Relaxed structures: I4/mmm RbAgO(100) on I-42d AgGaS2(103)

2 cells of RbAgO(100) on 2 of AgGaS2(103), with [001] along [010]; the film is strained by +0.6% and −0.2% in the plane and −0.3% along its normal. The learned potential PET-MAD placed the film on the substrate, for up to three pairs of terminations. DFT then relaxed up to 6 Å on each side of the interface, with the rest of the substrate held and the rest of the film rigid, and the same atoms of each slab alone.

The interface (64 Ag, 32 Ga, 32 O, 32 Rb and 64 S atoms), relaxed in r2SCAN+rVV10:
224
Lattice="5.7346 0 0 0 20.0583 0 0 0 57.6" pbc="T T F"
S 3.804 7.725 6.691
S 0.936 17.754 6.691
S 4.299 3.575 7.144
S 1.432 13.604 7.144
Ag 5.598 9.101 7.343
Ag 2.731 19.13 7.343
Ag 5.199 5.861 7.635
Ag 2.332 15.89 7.635
Ga 5.307 2.175 8.397
Ga 2.439 12.204 8.397
S 4.551 0.061 8.508
S 1.684 10.091 8.508
Ga 2.922 8.092 8.684
Ga 0.055 18.121 8.684
Ag 3.073 4.343 9.227
S 1.432 6.39 9.196
Ag 0.206 14.373 9.227
S 4.299 16.419 9.196
S 1.231 2.534 9.862
S 4.098 12.563 9.862
Ag 2.741 0.529 10.298
Ag 5.609 10.558 10.298
S 4.263 8.451 10.526
S 1.396 18.48 10.526
Ga 0.03 6.783 10.955
Ga 2.898 16.812 10.955
S 4.485 4.914 11.32
S 1.618 14.943 11.32
Ga 5.732 3.056 11.729
Ga 2.865 13.085 11.729
S 4.301 1.329 12.19
S 1.434 11.358 12.19
Ag 2.867 9.28 12.447
Ag 0 19.309 12.447
S 1.216 7.387 12.816
S 4.084 17.416 12.816
Ag 2.867 5.495 13.184
Ag 0 15.524 13.184
S 1.434 3.416 13.441
S 4.301 13.445 13.441
Ga 2.867 1.71 13.921
Ga 0 11.739 13.921
S 4.518 9.846 14.29
S 1.651 19.875 14.29
Ga 0 7.954 14.658
Ga 2.867 17.983 14.658
S 4.301 6.248 15.139
S 1.434 16.277 15.139
Ag 0 4.169 15.396
Ag 2.867 14.198 15.396
S 4.084 2.277 15.764
S 1.216 12.306 15.764
Ag 0 0.384 16.133
Ag 2.867 10.413 16.133
S 1.434 8.335 16.39
S 4.301 18.364 16.39
Ga 2.867 6.628 16.87
Ga 0 16.657 16.87
S 1.651 4.736 17.238
S 4.518 14.765 17.238
Ga 2.867 2.843 17.607
Ga 0 12.873 17.607
S 1.434 1.137 18.087
S 4.301 11.166 18.087
Ag 0 9.088 18.344
Ag 2.867 19.117 18.344
S 4.084 7.195 18.713
S 1.216 17.224 18.713
Ag 0 5.303 19.081
Ag 2.867 15.332 19.081
S 4.301 3.224 19.338
S 1.434 13.253 19.338
Ga 0 1.518 19.818
Ga 2.867 11.547 19.818
S 1.651 9.654 20.187
S 4.518 19.683 20.187
Ga 2.867 7.762 20.555
Ga 0 17.791 20.555
S 1.434 6.056 21.036
S 4.301 16.085 21.036
Ag 2.867 3.977 21.293
Ag 0 14.006 21.293
S 1.216 2.084 21.661
S 4.084 12.114 21.661
Ag 2.867 0.192 22.03
Ag 0 10.221 22.03
S 4.301 8.142 22.287
S 1.434 18.172 22.287
Ga 0 6.436 22.767
Ga 2.867 16.465 22.767
S 4.518 4.544 23.135
S 1.651 14.573 23.135
Ga 0 2.651 23.504
Ga 2.867 12.68 23.504
S 4.301 0.945 23.984
S 1.434 10.974 23.984
Ag 2.867 8.896 24.241
Ag 0 18.925 24.241
S 1.21 7.026 24.615
S 4.055 17.058 24.61
Ag 2.865 5.148 24.98
Ag 5.693 15.137 24.951
S 1.429 3.054 25.246
S 4.283 13.044 25.248
Ga 2.871 1.339 25.689
Ga 5.72 11.315 25.707
S 4.479 9.45 26.136
S 1.58 19.57 26.106
Ga 2.83 17.699 26.435
Ga 0.059 7.607 26.511
S 4.388 5.838 26.89
S 1.406 15.954 26.88
Ag 2.688 13.766 27.122
Ag 0.153 3.823 27.337
S 4.116 1.938 27.514
S 1.106 11.868 27.621
Ag 0.108 0.022 28.22
S 4.226 18.104 28.158
S 1.46 7.945 28.272
Ag 3.092 9.917 28.277
Ga 5.616 16.347 28.503
Ga 2.996 6.272 28.611
Ga 5.088 12.41 28.921
Ga 2.465 2.292 28.971
S 4.297 14.487 28.971
S 1.719 4.389 29.224
S 1.481 0.792 30.146
O 3.755 6.677 30.209
S 4.112 11.031 30.243
O 0.507 16.654 30.185
Rb 3.028 16.852 30.862
Rb 1.022 6.803 31.359
Ag 4.104 5.035 31.47
Ag 3.994 8.352 31.473
Ag 0.211 15.026 31.518
Ag 0.029 18.27 31.453
Rb 1.292 10.448 32.465
Rb 1.577 3.107 32.652
Rb 2.941 13.259 32.734
O 4.506 3.649 32.882
O 0.045 13.574 32.934
O 4.443 9.596 33.029
O 5.328 19.527 32.982
Rb 2.518 19.825 33.005
Ag 4.685 5.125 34.281
Ag 4.662 8.067 34.334
Ag 5.472 15.051 34.324
Ag 5.241 17.997 34.313
Rb 4.949 1.602 34.689
O 2.081 1.574 34.939
O 2.115 11.608 34.93
Rb 4.973 11.564 34.901
O 4.876 6.57 35.708
O 5.128 16.522 35.709
Rb 1.977 6.596 35.945
Rb 2.279 16.601 35.978
Ag 2.102 0.099 36.358
Ag 2.102 3.045 36.357
Ag 2.102 10.128 36.358
Ag 2.102 13.075 36.357
O 2.101 4.508 37.795
Rb 4.968 4.746 37.794
Rb 4.971 8.428 37.799
O 2.104 8.666 37.797
O 2.101 14.537 37.795
Rb 4.968 14.775 37.794
Rb 4.971 18.457 37.799
O 2.104 18.695 37.797
Ag 2.103 0.097 39.237
Ag 2.102 3.05 39.237
Ag 2.103 10.126 39.237
Ag 2.102 13.079 39.237
Rb 2.102 6.587 39.665
Rb 2.102 16.616 39.665
O 4.969 6.586 39.908
O 4.969 16.615 39.908
O 2.102 1.573 40.655
O 2.102 11.603 40.655
Rb 4.97 1.573 40.897
Rb 4.97 11.602 40.897
Ag 4.969 5.114 41.329
Ag 4.97 8.06 41.327
Ag 4.969 15.143 41.329
Ag 4.97 18.089 41.327
Rb 2.103 3.414 42.769
O 4.971 3.651 42.768
O 4.968 9.523 42.765
Rb 2.101 9.761 42.764
Rb 2.103 13.443 42.769
O 4.971 13.681 42.768
O 4.968 19.552 42.765
Rb 2.101 19.79 42.764
Ag 4.97 5.112 44.207
Ag 4.969 8.065 44.208
Ag 4.97 15.141 44.207
Ag 4.969 18.094 44.208
Rb 4.97 1.572 44.636
Rb 4.97 11.601 44.636
O 2.1 1.571 44.796
O 2.1 11.6 44.796
O 4.966 6.588 45.646
O 4.966 16.617 45.646
Rb 2.101 6.586 45.955
Rb 2.101 16.615 45.955
Ag 2.098 0.113 46.228
Ag 2.103 3.031 46.226
Ag 2.098 10.142 46.228
Ag 2.103 13.06 46.226
O 2.102 4.463 47.674
Rb 4.968 4.728 47.702
Rb 4.968 8.435 47.713
O 2.1 8.709 47.679
O 2.102 14.492 47.674
Rb 4.968 14.757 47.702
Rb 4.968 18.464 47.713
O 2.1 18.739 47.679
Ag 2.105 0.105 49.14
Ag 2.098 3.051 49.145
Ag 2.105 10.134 49.14
Ag 2.098 13.08 49.145
O 2.104 1.576 50.547
O 2.104 11.605 50.547
Rb 4.969 1.572 50.903
Rb 4.969 11.601 50.903

The strained slab of I4/mmm RbAgO(100) alone (32 Ag, 32 O and 32 Rb atoms), relaxed in r2SCAN+rVV10:
96
Lattice="5.7346 0 0 0 20.0583 0 0 0 34.56" pbc="T T F"
Rb 2.105 6.59 6.617
Rb 2.092 16.619 6.617
O 4.972 6.589 6.982
O 4.958 16.618 6.982
Ag 4.974 5.14 8.414
Ag 4.97 8.036 8.416
Ag 4.966 15.169 8.414
Ag 4.961 18.065 8.416
Rb 2.108 3.457 9.9
O 4.977 3.711 9.867
O 4.967 9.466 9.869
Rb 2.101 9.712 9.904
Rb 2.105 13.485 9.899
O 4.974 13.739 9.867
O 4.964 19.495 9.868
Rb 2.097 19.742 9.904
Ag 4.974 5.139 11.32
Ag 4.969 8.037 11.322
Ag 4.973 15.168 11.32
Ag 4.967 18.066 11.321
Rb 4.971 1.574 11.591
Rb 4.971 11.603 11.592
O 2.104 1.571 11.926
O 2.104 11.6 11.926
O 4.971 6.587 12.764
O 4.971 16.617 12.764
Rb 2.104 6.586 12.959
Rb 2.103 16.615 12.959
Ag 2.104 0.098 13.365
Ag 2.104 3.044 13.363
Ag 2.104 10.127 13.365
Ag 2.104 13.073 13.363
O 2.103 4.507 14.802
Rb 4.971 4.745 14.801
Rb 4.973 8.427 14.805
O 2.106 8.665 14.804
O 2.103 14.536 14.802
Rb 4.971 14.774 14.801
Rb 4.973 18.456 14.805
O 2.106 18.694 14.804
Ag 2.105 0.096 16.243
Ag 2.104 3.049 16.244
Ag 2.105 10.125 16.243
Ag 2.104 13.078 16.244
Rb 2.104 6.585 16.672
Rb 2.104 16.615 16.672
O 4.972 6.585 16.914
O 4.972 16.614 16.914
O 2.104 1.572 17.662
O 2.104 11.601 17.662
Rb 4.972 1.572 17.904
Rb 4.972 11.601 17.904
Ag 4.972 5.113 18.336
Ag 4.972 8.059 18.334
Ag 4.972 15.142 18.336
Ag 4.972 18.088 18.334
Rb 2.105 3.413 19.776
O 4.973 3.65 19.774
O 4.97 9.522 19.772
Rb 2.103 9.759 19.771
Rb 2.105 13.442 19.776
O 4.973 13.679 19.774
O 4.97 19.551 19.772
Rb 2.103 19.788 19.771
Ag 4.972 5.111 21.214
Ag 4.971 8.063 21.215
Ag 4.972 15.14 21.214
Ag 4.971 18.092 21.215
Rb 4.972 1.571 21.643
Rb 4.972 11.6 21.643
O 2.102 1.57 21.802
O 2.102 11.599 21.802
O 4.968 6.587 22.653
O 4.968 16.616 22.653
Rb 2.103 6.585 22.962
Rb 2.103 16.614 22.962
Ag 2.1 0.111 23.235
Ag 2.105 3.029 23.233
Ag 2.1 10.14 23.235
Ag 2.105 13.059 23.233
O 2.104 4.462 24.681
Rb 4.97 4.727 24.708
Rb 4.97 8.433 24.72
O 2.102 8.708 24.686
O 2.104 14.491 24.681
Rb 4.97 14.756 24.708
Rb 4.97 18.462 24.72
O 2.102 18.737 24.686
Ag 2.108 0.103 26.147
Ag 2.108 10.133 26.147
Ag 2.101 3.05 26.152
Ag 2.101 13.079 26.152
O 2.107 1.575 27.554
O 2.107 11.604 27.554
Rb 4.971 1.571 27.91
Rb 4.971 11.6 27.91

The interface (64 Ag, 32 Ga, 32 O, 32 Rb and 64 S atoms), relaxed in r2SCAN+rVV10:
224
Lattice="5.7346 0 0 0 20.0583 0 0 0 57.6" pbc="T T F"
S 1.3 8.575 6.594
S 4.167 18.604 6.594
S 1.661 5.073 7.637
S 4.528 15.102 7.637
Ga 2.36 7.239 7.824
Ga 5.227 17.268 7.824
Ag 0.331 9.498 8.636
Ag 3.198 19.527 8.636
S 1.489 1.527 8.71
S 4.356 11.556 8.71
Ga 2.561 3.453 8.836
Ga 5.428 13.482 8.836
S 4.045 7.66 9.272
S 1.177 17.689 9.272
Ag 0.069 5.848 9.501
Ag 2.936 15.877 9.501
S 4.456 3.687 9.968
S 1.589 13.716 9.968
Ga 0.022 1.808 10.41
Ga 2.889 11.838 10.41
S 1.602 10.019 10.796
S 4.469 20.048 10.796
Ga 2.886 8.153 11.157
Ga 0.019 18.182 11.157
S 1.425 6.441 11.612
S 4.293 16.47 11.612
Ag 2.858 4.349 11.852
Ag 5.726 14.379 11.852
S 1.218 2.457 12.27
S 4.085 12.486 12.27
Ag 2.867 0.576 12.636
Ag 0 10.605 12.636
S 4.301 8.527 12.893
S 1.434 18.556 12.893
Ga 0 6.82 13.373
Ga 2.867 16.849 13.373
S 4.518 4.928 13.741
S 1.651 14.957 13.741
Ga 0 3.035 14.11
Ga 2.867 13.065 14.11
S 4.301 1.329 14.59
S 1.434 11.358 14.59
Ag 2.867 9.28 14.847
Ag 0 19.309 14.847
S 1.216 7.387 15.216
S 4.084 17.416 15.216
Ag 2.867 5.495 15.584
Ag 0 15.524 15.584
S 1.434 3.416 15.841
S 4.301 13.445 15.841
Ga 2.867 1.71 16.321
Ga 0 11.739 16.321
S 4.518 9.846 16.69
S 1.651 19.875 16.69
Ga 0 7.954 17.058
Ga 2.867 17.983 17.058
S 4.301 6.248 17.539
S 1.434 16.277 17.539
Ag 0 4.169 17.796
Ag 2.867 14.198 17.796
S 4.084 2.277 18.164
S 1.216 12.306 18.164
Ag 0 0.384 18.533
Ag 2.867 10.413 18.533
S 1.434 8.335 18.79
S 4.301 18.364 18.79
Ga 2.867 6.628 19.27
Ga 0 16.657 19.27
S 1.651 4.736 19.638
S 4.518 14.765 19.638
Ga 2.867 2.843 20.007
Ga 0 12.873 20.007
S 1.434 1.137 20.487
S 4.301 11.166 20.487
Ag 0 9.088 20.744
Ag 2.867 19.117 20.744
S 4.084 7.195 21.113
S 1.216 17.224 21.113
Ag 0 5.303 21.481
Ag 2.867 15.332 21.481
S 4.301 3.224 21.738
S 1.434 13.253 21.738
Ga 0 1.518 22.218
Ga 2.867 11.547 22.218
S 1.651 9.654 22.587
S 4.518 19.683 22.587
Ga 2.867 7.762 22.955
Ga 0 17.791 22.955
S 1.434 6.056 23.436
S 4.301 16.085 23.436
Ag 2.867 3.977 23.693
Ag 0 14.006 23.693
S 1.216 2.084 24.061
S 4.084 12.114 24.061
Ag 2.867 0.192 24.43
Ag 0 10.221 24.43
S 4.301 8.142 24.687
S 1.434 18.172 24.687
Ga 0.017 6.443 25.185
Ga 2.871 16.464 25.167
S 4.503 4.567 25.545
S 1.638 14.583 25.527
Ga 0.005 2.687 25.889
Ga 2.862 12.7 25.886
S 4.281 0.995 26.378
S 1.429 10.993 26.373
Ag 5.69 18.947 26.628
Ag 2.885 8.91 26.691
S 1.269 6.976 27.015
S 4.104 17.008 26.992
Ag 0.071 15.148 27.463
S 1.464 3.089 27.61
Ag 3.024 5.171 27.568
S 4.298 13.081 27.623
Ga 0.022 11.378 28.141
Ga 2.869 1.362 28.159
S 1.715 19.436 28.427
S 4.634 9.395 28.48
Ga 2.855 17.408 28.846
Ga 0.074 7.372 28.91
Ag 5.312 3.686 29.103
Ag 2.527 13.771 29.23
Ag 5.529 0.346 29.423
Ag 2.781 10.523 29.449
S 1.323 15.904 29.486
S 4.292 5.87 29.603
S 3.846 1.873 30.128
S 0.962 11.954 30.094
O 1.139 7.728 30.335
O 3.933 17.71 30.286
Ag 1.698 6.061 31.491
Ag 3.441 15.996 31.528
Ag 3.231 19.297 31.51
Ag 1.597 9.301 31.632
Rb 0.43 17.804 31.784
Rb 4.463 7.85 32.028
Rb 0.419 14.216 32.606
Rb 4.839 4.229 32.683
Rb 4.74 11.291 32.778
Rb 5.632 0.99 32.952
O 2.063 4.682 32.959
O 3.212 14.576 32.998
O 2.606 0.446 33.056
O 2.076 10.604 33.133
Ag 2.171 6.14 34.369
Ag 2.938 16.07 34.367
Ag 2.654 19.012 34.407
Ag 2.171 9.098 34.477
Rb 2.438 2.614 34.752
Rb 2.489 12.651 34.94
O 5.301 2.602 35.025
O 5.376 12.629 35.029
O 2.336 7.575 35.819
O 2.627 17.52 35.787
Rb 5.2 7.6 36.08
Rb 5.49 17.618 36.068
Ag 5.34 1.12 36.449
Ag 5.34 4.066 36.447
Ag 5.34 11.149 36.449
Ag 5.34 14.095 36.447
O 5.338 5.529 37.885
Rb 2.471 5.767 37.884
Rb 2.474 9.449 37.889
O 5.341 9.687 37.887
O 5.338 15.558 37.885
Rb 2.471 15.796 37.884
Rb 2.474 19.478 37.889
O 5.341 19.716 37.887
Ag 5.34 1.118 39.327
Ag 5.339 4.071 39.328
Ag 5.34 11.147 39.327
Ag 5.339 14.1 39.328
Rb 5.34 7.607 39.755
Rb 5.34 17.637 39.755
O 2.473 7.607 39.998
O 2.473 17.636 39.998
O 5.34 2.594 40.746
O 5.34 12.623 40.746
Rb 2.473 2.594 40.987
Rb 2.473 12.623 40.987
Ag 2.472 6.135 41.419
Ag 2.473 9.081 41.418
Ag 2.472 16.164 41.419
Ag 2.473 19.11 41.418
O 2.471 0.514 42.856
Rb 5.339 0.752 42.855
Rb 5.341 4.434 42.859
O 2.474 4.672 42.858
O 2.471 10.544 42.856
Rb 5.339 10.781 42.855
Rb 5.341 14.463 42.859
O 2.474 14.701 42.858
Ag 2.473 6.133 44.298
Ag 2.472 9.085 44.298
Ag 2.473 16.162 44.298
Ag 2.472 19.114 44.298
Rb 2.473 2.593 44.726
Rb 2.473 12.622 44.726
O 5.338 2.592 44.886
O 5.338 12.621 44.886
O 2.469 7.609 45.736
O 2.469 17.638 45.736
Rb 5.338 7.607 46.046
Rb 5.338 17.636 46.046
Ag 5.336 1.133 46.319
Ag 5.341 4.051 46.316
Ag 5.336 11.162 46.319
Ag 5.341 14.08 46.316
O 5.34 5.484 47.765
Rb 2.471 5.748 47.792
Rb 2.471 9.455 47.803
O 5.338 9.73 47.769
O 5.34 15.513 47.765
Rb 2.471 15.778 47.792
Rb 2.471 19.485 47.803
O 5.338 19.759 47.769
Ag 5.343 1.125 49.23
Ag 5.336 4.071 49.236
Ag 5.343 11.154 49.23
Ag 5.336 14.101 49.236
O 5.342 2.596 50.638
O 5.342 12.626 50.638
Rb 2.472 2.593 50.993
Rb 2.472 12.622 50.993
